Relaxed surfaces of V2O5 (Ama2)

Miller indices refer to the conventional cell with roughly a = 9.0 Å, b = 7.5 Å, c = 7.5 Å. A slab's termination, or an adsorbate's site, needn't be the most stable one. Unless it was free, the lattice is the bulk crystal's, which may come from another functional.

A (111) slab (30 O and 12 V atoms), relaxed in r2SCAN with the first 17 atoms held:
42
Lattice="5.3088 0 0 -0.0222 10.5145 0 0 0 29.4033" pbc="T T F"
O 0.002 7.67 11.862
O 2.683 0.311 12.92
O 0.005 4.048 12.959
V -0.01 7.829 13.548
O 1.365 8.691 14.033
O 3.899 8.676 14.033
O 0.005 6.28 14.264
V 2.659 10.035 14.271
V 0.492 4.539 14.68
O 2.057 4.543 14.672
O 0.024 2.779 15.152
O 1.387 0.387 15.326
O 3.921 0.394 15.339
V 0.013 1.232 15.839
O 0.024 4.99 16.445
O 0.027 1.367 17.541
O 2.683 8.145 17.502
O 0.07 0.033 7.801
O 2.698 1.994 8.579
O 0.094 8.184 9.241
V 0.033 10.031 9.281
O 1.39 0.242 10.14
O 3.952 0.19 10.092
V 2.712 1.506 10.056
O 0.011 5.23 10.347
V 0.595 6.922 10.338
O 2.169 6.91 10.429
O 1.387 2.796 10.884
O 3.982 2.756 10.877
V 0.026 3.677 11.259
V 0.112 5.199 18.178
O 1.421 6.093 18.595
O 2.381 2.009 18.715
O 4.027 6.04 18.744
V 2.949 7.564 18.923
V 0.833 1.955 19.006
O 0.225 3.639 19.073
O 4.347 8.606 19.452
O 0.519 0.61 20.105
O 1.777 8.342 20.053
V 0.333 9.32 20.39
O -0.005 9.145 21.912
